Relaxed surfaces of Pr2Er3Se6 (C2/m)

Miller indices refer to the conventional cell with roughly a = 7.1 Å, b = 12.3 Å, c = 7.2 Å, beta = 109.2°. A slab's termination, or an adsorbate's site, needn't be the most stable one. Unless it was free, the lattice is the bulk crystal's, which may come from another functional.

A (131) slab (12 Er, 8 Pr and 24 Se atoms), relaxed in r2SCAN+rVV10:
44
Lattice="9.1707 0 0 3.78 10.9382 0 0 0 24.3844" pbc="T T F"
Se 3.011 4.88 7.485
Se 4.769 1.243 7.676
Se 10.39 8.522 7.678
Se 8.682 3.162 7.84
Se 6.926 6.822 7.792
Se 5.139 10.447 7.866
Pr 5.857 3.992 8.011
Pr 4.032 7.679 8.01
Er 2.152 2.214 8.057
Er 9.578 5.837 8.063
Er 7.794 9.52 8.101
Se 7.804 0.458 10.725
Pr 4.977 1.338 10.726
Se 2.14 2.273 10.718
Se 9.578 5.786 10.728
Pr 10.568 8.621 10.716
Er 8.624 3.117 10.768
Se 5.923 4.13 10.846
Er 6.857 6.761 10.751
Se 4.178 7.648 10.828
Se 7.697 9.472 10.831
Er 5.021 10.442 10.761
Se 5.052 10.372 13.538
Er 7.741 0.447 13.616
Er 5.953 4.061 13.624
Se 3.278 5.03 13.553
Se 6.797 6.854 13.557
Er 4.117 7.741 13.634
Se 5.054 1.291 13.667
Pr 2.217 2.226 13.658
Se 8.562 3.106 13.659
Pr 9.577 5.881 13.668
Se 10.568 8.716 13.656
Er 5.043 1.35 16.328
Er 3.181 4.982 16.283
Er 10.568 8.666 16.321
Pr 6.943 6.823 16.374
Pr 5.118 10.51 16.373
Se 7.684 0.402 16.545
Se 5.836 4.055 16.518
Se 4.049 7.68 16.592
Se 2.426 2.321 16.709
Se 9.756 5.98 16.707
Se 7.964 9.622 16.899

A (10-1) slab (12 Er, 8 Pr and 24 Se atoms), relaxed in r2SCAN+rVV10:
44
Lattice="8.2233 0 0 0 12.1823 0 0 0 24.4004" pbc="T T F"
Se 4.169 6.091 7.5
Se 4.207 2.04 7.68
Se 4.207 10.143 7.68
Se 8.074 6.091 7.762
Se 8.038 2.047 7.863
Se 8.038 10.135 7.863
Pr 2.027 4.049 8.005
Pr 2.027 8.134 8.005
Er 6.106 0 8.084
Er 6.096 4.085 8.071
Er 6.096 8.097 8.071
Se 1.836 0 10.715
Pr 3.984 2.024 10.711
Se 6.118 4.134 10.741
Er 8.155 6.091 10.748
Se 6.118 8.049 10.741
Pr 3.984 10.159 10.711
Se 6.171 0 10.828
Er 8.134 2.04 10.753
Er 8.134 10.142 10.753
Se 1.911 4.125 10.857
Se 1.911 8.058 10.857
Se 8.129 1.967 13.543
Se 8.129 10.216 13.543
Er 1.905 4.051 13.648
Se 3.868 6.091 13.573
Er 1.905 8.131 13.648
Er 1.884 0 13.653
Se 3.921 1.957 13.659
Pr 6.056 4.068 13.69
Se 8.203 6.091 13.686
Pr 6.056 8.115 13.69
Se 3.921 10.225 13.659
Er 3.943 2.006 16.33
Er 3.934 6.091 16.317
Er 3.943 10.176 16.33
Pr 8.013 2.043 16.396
Pr 8.013 10.14 16.396
Se 2.002 4.044 16.537
Se 2.002 8.138 16.537
Se 1.965 0 16.638
Se 5.833 4.051 16.721
Se 5.833 8.131 16.721
Se 5.87 0 16.9
